Relaxed structures: In0.5625Al0.4375As0.9375P0.0625/In0.625Ga0.375As on In0.625Ga0.375As(001)

Each layer is strained to the substrate's lattice, and an alloy is one quasirandom cell.

Bulk In0.5625Al0.4375As0.9375P0.0625, strained in its (001) plane (7 Al, 15 As, 9 In and 1 P atoms), relaxed in r2SCAN+rVV10:
32
Lattice="8.3764 0 0 0 8.3764 0 0 0 11.6755" pbc="T T T"
In 0.031 4.231 0.665
Al 4.162 4.223 0.675
In 0.038 8.342 0.676
Al 4.155 8.346 0.674
As 6.184 0.001 2.045
As 6.178 4.188 2.071
As 2.207 4.296 2.188
As 2.2 8.267 2.162
In 2.148 2.072 3.637
In 6.23 2.079 3.624
Al 2.146 6.305 3.634
In 6.232 6.298 3.622
As 0.102 6.293 5.004
As 8.37 2.084 5.122
As 4.085 6.393 5.146
As 4.198 1.981 5.265
In 0.039 4.225 6.617
In 4.157 4.221 6.617
Al 4.203 8.336 6.667
In 8.369 8.336 6.656
P 6.173 8.26 8.034
As 6.275 4.295 8.12
As 2.206 8.373 8.138
As 2.109 4.187 8.231
In 6.219 2.032 9.479
Al 2.142 2.073 9.517
Al 2.138 6.301 9.512
Al 6.226 6.342 9.466
As 8.363 6.306 10.727
As 0.094 2.081 10.842
As 4.19 6.29 10.93
As 4.077 2.091 11.044

A superlattice of the two layers (10 Al, 47 As, 7 Ga, 31 In and 1 P atoms), relaxed in r2SCAN:
96
Lattice="8.3764 0 0 0 8.3764 0 0 0 35.3019" pbc="T T T"
In 0.041 8.358 0.694
Al 4.163 8.359 0.744
In 0.049 4.201 0.806
Al 4.159 4.204 0.778
As 6.201 0 2.092
As 6.176 4.186 2.16
As 2.192 8.281 2.204
As 2.224 4.277 2.294
In 2.151 2.054 3.715
In 6.233 2.067 3.683
Al 2.149 6.317 3.679
In 6.237 6.307 3.68
As 0.109 6.296 5.045
As 8.369 2.083 5.176
As 4.085 6.402 5.187
As 4.207 1.977 5.32
In 4.163 4.227 6.649
In 0.045 4.23 6.653
Al 4.21 8.335 6.705
In 8.375 8.334 6.692
As 6.281 4.297 8.149
P 6.178 8.26 8.052
As 2.212 8.374 8.156
As 2.114 4.189 8.259
In 6.224 2.027 9.491
Al 2.144 2.067 9.526
Al 2.141 6.31 9.521
Al 6.231 6.352 9.475
As 8.366 6.337 10.723
As 0.098 2.055 10.845
As 4.195 6.301 10.921
As 4.08 2.083 11.041
In 0.029 4.235 12.275
Al 4.167 4.228 12.311
Al 4.16 8.343 12.347
In 0.044 8.339 12.393
As 6.168 0 13.74
As 6.192 4.194 13.674
As 2.193 4.31 13.776
As 2.228 8.26 13.86
In 2.151 2.123 15.243
In 6.22 2.121 15.258
Al 2.15 6.255 15.28
In 6.225 6.261 15.266
As 0.099 6.279 16.629
As 0.003 2.096 16.712
As 4.086 6.19 16.795
As 4.178 2.188 16.878
In 0.024 4.21 18.234
Ga 4.158 4.21 18.25
In 0.03 8.353 18.228
In 4.162 8.354 18.293
As 6.176 4.215 19.643
As 2.196 4.193 19.721
As 2.077 8.374 19.849
As 6.302 8.36 19.77
In 6.247 2.141 21.24
In 2.13 2.136 21.338
In 2.13 6.242 21.346
In 6.247 6.243 21.283
As 8.339 2.204 22.799
As 8.348 6.173 22.817
As 4.228 2.092 22.907
As 4.219 6.285 22.924
In 8.322 0.004 24.241
Ga 4.223 4.184 24.242
Ga 8.33 4.184 24.232
Ga 4.229 0.004 24.263
As 2.085 4.185 25.488
As 2.19 0.001 25.599
As 6.278 4.186 25.662
As 6.173 0 25.776
In 2.118 2.132 27.083
Ga 6.244 2.132 27.081
In 2.119 6.242 27.083
Ga 6.244 6.242 27.083
As 8.269 2.092 28.466
As 8.268 6.282 28.471
As 4.285 2.203 28.56
As 4.286 6.169 28.566
In 4.236 0.001 29.991
In 8.321 0.002 30.033
Ga 4.24 4.182 30.01
In 8.331 4.183 30.027
As 2.212 4.184 31.398
As 2.112 0.001 31.495
As 6.167 4.174 31.516
As 6.257 0.011 31.619
In 2.161 2.122 33.017
In 2.163 6.251 33.008
In 6.212 2.125 33.139
In 6.217 6.25 33.093
As 0.04 2.134 34.529
As 0.027 6.238 34.493
As 4.162 6.27 34.712
As 4.138 2.104 34.751
